Relaxed surfaces of InBPd8 (P-31m)

Miller indices refer to the conventional cell with roughly a = 4.9 Å, c = 7.0 Å. A slab's termination, or an adsorbate's site, needn't be the most stable one. Unless it was free, the lattice is the bulk crystal's, which may come from another functional.

A (0001) slab (2 B, 2 In and 16 Pd atoms), relaxed in r2SCAN with the first 7 atoms held:
20
Lattice="4.9272 0 0 -2.4636 4.2671 0 0 0 26.0124" pbc="T T F"
In 0 0 11.863
Pd 2.464 1.422 11.863
Pd 0 2.845 11.863
Pd 1.676 0 14.149
Pd -0.838 1.451 14.149
Pd 1.626 2.816 14.149
B 0 0 15.353
Pd 1.688 0 7.192
Pd -0.844 1.462 7.192
Pd 1.62 2.805 7.192
B 0 0 8.333
Pd 3.258 0 9.581
Pd 0.835 1.446 9.581
Pd -1.629 2.821 9.581
Pd 3.253 0 16.556
Pd 0.837 1.45 16.556
Pd -1.627 2.817 16.556
Pd 2.464 1.422 18.83
Pd 0 2.845 18.83
In 0 0 18.871

A (2-1-11) slab (10 B, 10 In and 80 Pd atoms), relaxed in r2SCAN:
100
Lattice="8.5432 0 0 0.0181 14.7867 0 0 0 25.9555" pbc="T T F"
Pd 1.112 0.494 8.231
Pd 3.068 3.698 8.2
Pd 6.958 0.802 8.337
Pd 4.074 0.909 8.311
Pd 0.23 3.169 8.313
In 5.79 3.304 8.335
Pd 7.127 5.784 8.293
Pd 1.496 5.915 8.287
Pd 4.279 10.625 8.313
Pd 2.723 13.052 8.307
Pd 5.648 13.173 8.268
Pd 4.368 5.99 8.382
Pd 2.857 8.283 8.386
Pd 5.76 8.286 8.402
Pd 8.547 8.266 8.414
In 1.369 10.629 8.401
Pd 7.085 10.63 8.411
Pd 8.385 12.977 8.408
B 2.277 1.979 8.522
B 0.075 4.95 9.41
B 4.256 12.305 9.479
Pd 8.463 1.596 10.59
Pd 2.802 1.693 10.562
Pd 5.645 1.654 10.624
Pd 1.519 4.142 10.649
Pd 7.155 4.085 10.625
Pd 4.329 4.16 10.619
Pd 1.375 13.884 10.627
Pd 4.258 14.02 10.636
In 7.074 13.951 10.642
Pd 0.038 6.604 10.685
In 2.879 6.6 10.656
Pd 5.749 6.567 10.652
Pd 1.441 9.02 10.719
Pd 4.256 9.053 10.66
Pd 7.179 9.06 10.688
Pd 2.817 11.471 10.714
Pd 5.735 11.503 10.697
Pd 8.534 11.475 10.729
B 1.369 0.785 11.805
B 5.707 8.233 11.858
Pd 5.701 0.007 12.94
Pd 7.115 2.418 12.895
In 4.275 2.491 12.927
Pd 0.067 4.948 12.937
Pd 5.671 4.945 12.911
Pd 2.887 0.007 12.966
Pd 1.444 2.505 12.957
Pd 2.867 4.948 12.951
Pd 1.431 7.381 13.004
Pd 4.232 7.381 13.018
Pd 7.171 7.384 13.044
In 0.024 9.839 13.028
Pd 2.855 9.824 12.998
Pd 1.412 12.322 12.99
Pd 7.141 12.323 13.016
Pd 4.355 12.379 12.953
Pd 8.505 14.737 13.002
Pd 5.727 9.911 13.06
B 7.135 4.097 14.097
B 2.93 11.544 14.151
Pd 1.482 0.858 15.241
Pd 4.308 0.855 15.227
Pd 2.858 3.309 15.236
Pd 7.107 0.827 15.259
Pd 0.043 3.276 15.296
Pd 5.662 3.269 15.267
In 1.42 5.729 15.3
Pd 4.261 5.726 15.27
Pd 7.093 5.762 15.303
Pd 2.779 8.187 15.307
Pd 5.687 8.244 15.33
Pd 8.513 8.169 15.337
Pd 7.197 10.675 15.332
Pd 0.059 13.096 15.32
Pd 2.942 13.232 15.329
In 5.786 13.165 15.313
Pd 1.497 10.636 15.393
Pd 4.379 10.733 15.366
B 0.043 0.025 16.477
B 4.223 7.379 16.545
B 2.022 10.35 17.434
Pd 5.757 1.699 17.544
Pd 4.295 4.063 17.541
Pd 4.475 14.139 17.547
Pd 0.019 1.705 17.642
In 2.929 1.7 17.555
Pd 1.441 4.046 17.569
Pd 7.082 4.043 17.554
Pd 8.473 6.339 17.574
In 7.051 9.025 17.621
Pd 4.069 9.16 17.642
Pd 0.225 11.42 17.645
Pd 5.884 11.527 17.618
Pd 1.594 14.064 17.649
Pd 2.803 6.414 17.669
Pd 5.715 6.546 17.663
Pd 3.186 11.835 17.725
Pd 7.212 13.943 17.688
Pd 1.231 8.631 17.756

A (10-10) slab (3 B, 3 In and 24 Pd atoms), relaxed in r2SCAN:
30
Lattice="4.9272 0 0 0 6.9792 0 0 0 25.7769" pbc="T T F"
Pd 1.618 2.257 7.225
Pd 3.309 4.722 7.225
Pd 0 0 7.341
In 2.464 0 8.609
Pd 4.145 2.298 8.603
B 2.464 3.49 8.597
Pd 0.782 4.681 8.603
Pd 0 0 10.079
Pd 1.63 2.292 10.081
Pd 3.297 4.687 10.081
Pd 4.091 2.29 11.439
Pd 0.836 4.689 11.439
Pd 2.464 0 11.468
In 0 0 12.888
Pd 1.679 2.285 12.888
B 0 3.49 12.888
Pd 3.248 4.694 12.888
Pd 2.464 0 14.309
Pd 4.091 2.29 14.338
Pd 0.836 4.689 14.338
Pd 0 0 15.698
Pd 1.63 2.292 15.696
Pd 3.297 4.687 15.696
In 2.464 0 17.168
Pd 4.145 2.298 17.174
B 2.464 3.49 17.18
Pd 0.782 4.681 17.174
Pd 0 0 18.436
Pd 1.618 2.257 18.552
Pd 3.309 4.722 18.552

A (11-20) slab (5 B, 5 In and 40 Pd atoms), relaxed in r2SCAN:
50
Lattice="6.9792 0 0 0 8.5341 0 0 0 25.8703" pbc="T T F"
Pd 2.183 1.454 7.298
Pd 2.139 4.267 7.341
Pd 2.183 7.08 7.298
B 3.416 0 8.002
In 6.939 0 8.076
Pd 6.905 2.866 8.098
Pd 6.905 5.668 8.098
Pd 4.572 4.267 8.673
Pd 4.663 1.431 8.763
Pd 4.663 7.103 8.763
Pd 2.29 0 9.74
Pd 2.273 2.813 9.679
Pd 2.273 5.722 9.679
B 3.512 4.267 10.43
Pd 6.96 1.419 10.5
In 6.952 4.267 10.475
Pd 6.96 7.115 10.5
Pd 4.671 0 11.24
Pd 4.691 2.814 11.283
Pd 4.691 5.72 11.283
Pd 2.28 1.459 12.125
Pd 2.28 7.075 12.125
Pd 2.306 4.267 12.153
In 0 0 12.935
B 3.49 0 12.935
Pd 0 2.864 12.935
Pd 0 5.67 12.935
Pd 4.699 1.459 13.745
Pd 4.673 4.267 13.717
Pd 4.699 7.075 13.745
Pd 2.308 0 14.63
Pd 2.288 2.814 14.587
Pd 2.288 5.72 14.587
Pd 0.019 1.419 15.37
In 0.027 4.267 15.395
B 3.467 4.267 15.44
Pd 0.019 7.115 15.37
Pd 4.689 0 16.131
Pd 4.706 2.813 16.192
Pd 4.706 5.722 16.192
Pd 2.316 1.431 17.107
Pd 2.316 7.103 17.107
Pd 2.407 4.267 17.197
In 0.04 0 17.794
Pd 0.074 2.866 17.772
Pd 0.074 5.668 17.772
B 3.563 0 17.869
Pd 4.84 4.267 18.53
Pd 4.797 1.454 18.572
Pd 4.797 7.08 18.572

A (0001) slab (2 B, 2 In and 16 Pd atoms), relaxed in RPBE with the first 10 atoms held:
20
Lattice="5.0176 0 0 -2.5088 4.3454 0 0 0 26.2084" pbc="T T F"
Pd 1.705 0 5.939
Pd -0.852 1.477 5.939
Pd 1.656 2.869 5.939
B 0 0 7.102
Pd 3.324 0 8.359
Pd 0.847 1.467 8.359
Pd -1.662 2.879 8.359
In 0 0 10.688
Pd 2.509 1.448 10.688
Pd 0 2.897 10.688
Pd 1.693 0 13.016
Pd -0.846 1.466 13.016
Pd 1.662 2.879 13.016
B 0 0 14.249
Pd 3.318 0 15.454
Pd 0.85 1.472 15.454
Pd -1.659 2.873 15.454
In 0 0 17.821
Pd 2.509 1.448 17.775
Pd 0 2.897 17.775

A (0001) slab with C added as an adsorbate (6 B, 1 C, 6 In and 48 Pd atoms), relaxed in RPBE with the first 30 atoms held:
61
Lattice="0 8.6908 0 -7.5264 4.3454 0 0 0 26.2084" pbc="T T F"
In 0 0 5.883
Pd -2.509 1.448 5.93
Pd -5.018 2.897 5.93
Pd 0 2.897 5.93
In -2.509 4.345 5.883
Pd -5.018 5.794 5.93
Pd 0 5.794 5.93
Pd -2.509 7.242 5.93
In -5.018 8.691 5.883
Pd -1.66 2.876 8.254
Pd -4.206 4.345 8.254
Pd -6.678 5.815 8.254
Pd -1.66 5.815 8.254
Pd -4.169 7.221 8.254
Pd -6.715 8.691 8.254
Pd -1.697 8.691 8.254
Pd -4.169 10.161 8.254
Pd -6.678 11.566 8.254
B 0 0 9.47
B -2.509 4.345 9.47
B -5.018 8.691 9.47
Pd -0.85 1.471 10.688
Pd -3.358 2.874 10.688
Pd -5.827 4.345 10.688
Pd -0.81 4.345 10.688
Pd -3.358 5.817 10.688
Pd -5.867 7.219 10.688
Pd -0.85 7.219 10.688
Pd -3.319 8.691 10.688
Pd -5.867 10.162 10.688
Pd -2.509 1.448 13.017
Pd -5.008 2.904 13.018
In -7.521 4.345 13.013
In -2.511 4.35 13.013
Pd -5.018 5.794 13.041
Pd 0 5.794 13.007
Pd -7.525 7.23 13.018
Pd -2.52 7.247 13.018
In -5.021 8.687 13.013
Pd -1.666 2.879 15.34
Pd -1.657 5.834 15.328
Pd -6.733 8.684 15.328
Pd -1.691 8.694 15.34
Pd -4.169 10.154 15.34
Pd -6.663 11.554 15.328
Pd -4.196 4.34 15.381
Pd -6.687 5.809 15.381
Pd -4.17 7.232 15.381
B -2.463 4.377 16.56
B -5.067 8.714 16.56
B -7.522 12.981 16.56
Pd -5.855 4.366 17.772
Pd -0.792 4.36 17.754
Pd -3.362 5.783 17.772
Pd -5.836 7.233 17.772
Pd -0.845 7.197 17.754
Pd -5.889 10.17 17.754
Pd -0.818 1.523 17.851
Pd -3.418 2.875 17.851
Pd -3.29 8.638 17.851
C -2.509 1.448 18.728

A (0001) slab with C added as an adsorbate (6 B, 1 C, 6 In and 48 Pd atoms), relaxed in RPBE with the first 30 atoms held:
61
Lattice="0 8.6908 0 -7.5264 4.3454 0 0 0 26.2084" pbc="T T F"
In 0 0 5.883
Pd -2.509 1.448 5.93
Pd -5.018 2.897 5.93
Pd 0 2.897 5.93
In -2.509 4.345 5.883
Pd -5.018 5.794 5.93
Pd 0 5.794 5.93
Pd -2.509 7.242 5.93
In -5.018 8.691 5.883
Pd -1.66 2.876 8.254
Pd -4.206 4.345 8.254
Pd -6.678 5.815 8.254
Pd -1.66 5.815 8.254
Pd -4.169 7.221 8.254
Pd -6.715 8.691 8.254
Pd -1.697 8.691 8.254
Pd -4.169 10.161 8.254
Pd -6.678 11.566 8.254
B 0 0 9.47
B -2.509 4.345 9.47
B -5.018 8.691 9.47
Pd -0.85 1.471 10.688
Pd -3.358 2.874 10.688
Pd -5.827 4.345 10.688
Pd -0.81 4.345 10.688
Pd -3.358 5.817 10.688
Pd -5.867 7.219 10.688
Pd -0.85 7.219 10.688
Pd -3.319 8.691 10.688
Pd -5.867 10.162 10.688
Pd -2.502 1.455 13.009
Pd -5.015 2.906 13.009
In -2.509 4.346 13.021
Pd -5.023 5.793 13.03
Pd -0.001 5.778 13.024
Pd -7.524 7.237 13.03
Pd -2.522 7.234 13.024
In -5.02 8.687 13.023
In -0.008 8.677 13.006
Pd -6.704 5.769 15.347
Pd -1.735 8.688 15.33
Pd -4.146 10.2 15.315
Pd -6.662 11.532 15.33
Pd -1.65 2.871 15.372
Pd -4.215 4.352 15.372
Pd -1.665 5.807 15.351
Pd -4.204 7.208 15.391
Pd -6.708 8.654 15.391
B -0.053 8.599 16.485
B -4.969 8.776 16.525
B -2.508 4.346 16.596
Pd -0.836 1.454 17.849
Pd -3.359 2.872 17.782
Pd -5.849 4.349 17.849
Pd -0.821 4.368 17.792
Pd -3.333 5.818 17.792
Pd -0.854 7.212 17.76
Pd -3.311 8.698 17.752
Pd -5.865 10.172 17.752
Pd -5.802 7.333 18.051
C -6.678 5.815 18.75

A (0001) slab with CH3 added as an adsorbate (6 B, 1 C, 3 H, 6 In and 48 Pd atoms), relaxed in RPBE with the first 30 atoms held:
64
Lattice="0 8.6908 0 -7.5264 4.3454 0 0 0 26.2084" pbc="T T F"
In 0 0 5.883
Pd -2.509 1.448 5.93
Pd -5.018 2.897 5.93
Pd 0 2.897 5.93
In -2.509 4.345 5.883
Pd -5.018 5.794 5.93
Pd 0 5.794 5.93
Pd -2.509 7.242 5.93
In -5.018 8.691 5.883
Pd -1.66 2.876 8.254
Pd -4.206 4.345 8.254
Pd -6.678 5.815 8.254
Pd -1.66 5.815 8.254
Pd -4.169 7.221 8.254
Pd -6.715 8.691 8.254
Pd -1.697 8.691 8.254
Pd -4.169 10.161 8.254
Pd -6.678 11.566 8.254
B 0 0 9.47
B -2.509 4.345 9.47
B -5.018 8.691 9.47
Pd -0.85 1.471 10.688
Pd -3.358 2.874 10.688
Pd -5.827 4.345 10.688
Pd -0.81 4.345 10.688
Pd -3.358 5.817 10.688
Pd -5.867 7.219 10.688
Pd -0.85 7.219 10.688
Pd -3.319 8.691 10.688
Pd -5.867 10.162 10.688
In -2.506 4.342 13.022
Pd -5.013 5.791 13.028
Pd 0.001 5.792 13.021
Pd -7.524 7.239 13.015
Pd -2.509 7.236 13.028
In -5.017 8.69 13.017
Pd -2.507 10.135 13.015
Pd -5.016 11.586 13.021
In -7.524 13.032 13.017
Pd -1.657 2.871 15.342
Pd -6.678 5.81 15.347
Pd -6.71 8.688 15.35
Pd -1.693 8.688 15.347
Pd -4.169 10.155 15.35
Pd -6.675 11.561 15.347
Pd -4.191 4.356 15.369
Pd -1.678 5.808 15.371
Pd -4.17 7.223 15.363
B -7.526 4.344 16.6
B -2.497 4.324 16.614
B -5.024 8.702 16.613
Pd -0.85 1.473 17.766
Pd -3.36 2.853 17.76
Pd -5.817 4.336 17.756
Pd -0.791 4.336 17.761
Pd -5.864 7.205 17.763
Pd -0.846 7.206 17.756
Pd -3.306 8.682 17.763
Pd -5.869 10.166 17.782
Pd -3.361 5.822 17.894
C -3.309 5.712 19.979
H -3.872 4.827 20.295
H -2.264 5.653 20.302
H -3.784 6.635 20.333

A (0001) slab with CH3 added as an adsorbate (6 B, 1 C, 3 H, 6 In and 48 Pd atoms), relaxed in RPBE with the first 30 atoms held:
64
Lattice="0 8.6908 0 -7.5264 4.3454 0 0 0 26.2084" pbc="T T F"
Pd -0.852 1.477 5.939
Pd -3.361 2.869 5.939
Pd -5.822 4.345 5.939
Pd -0.804 4.345 5.939
Pd -3.361 5.822 5.939
Pd -5.87 7.214 5.939
Pd -0.852 7.214 5.939
Pd -3.313 8.691 5.939
Pd -5.87 10.167 5.939
B 0 0 7.102
B -2.509 4.345 7.102
B -5.018 8.691 7.102
Pd -1.662 2.879 8.359
Pd -4.203 4.345 8.359
Pd -6.68 5.812 8.359
Pd -1.662 5.812 8.359
Pd -4.171 7.224 8.359
Pd -6.711 8.691 8.359
Pd -1.694 8.691 8.359
Pd -4.171 10.158 8.359
Pd -6.68 11.569 8.359
In 0 0 10.688
Pd -2.509 1.448 10.688
Pd -5.018 2.897 10.688
Pd 0 2.897 10.688
In -2.509 4.345 10.688
Pd -5.018 5.794 10.688
Pd 0 5.794 10.688
Pd -2.509 7.242 10.688
In -5.018 8.691 10.688
Pd -0.851 1.472 13.026
Pd -3.356 2.88 13.02
Pd -5.834 4.344 13.02
Pd -0.809 4.347 13.026
Pd -3.351 5.811 13.018
Pd -5.866 7.218 13.026
Pd -0.848 7.228 13.018
Pd -3.327 8.688 13.018
Pd -5.863 10.157 13.02
B -2.505 4.342 14.246
B -7.525 4.35 14.246
B -5.022 8.689 14.246
Pd -4.212 4.347 15.446
Pd -1.656 5.817 15.446
Pd -4.17 7.217 15.446
Pd -1.701 8.694 15.446
Pd -4.165 10.165 15.446
Pd -6.677 11.56 15.446
Pd -1.646 2.882 15.469
Pd -6.691 5.824 15.469
Pd -6.716 8.675 15.469
Pd -2.477 1.475 17.754
Pd -5.018 2.897 17.764
In -2.544 4.373 17.81
Pd -5.056 5.808 17.754
Pd -2.509 7.242 17.76
In -0.006 8.647 17.81
In -4.977 8.707 17.81
Pd -7.52 10.099 17.754
Pd 0 2.897 18.023
C 0 2.897 20.118
H -0.905 2.382 20.458
H -6.628 6.716 20.458
H -7.52 8.284 20.458
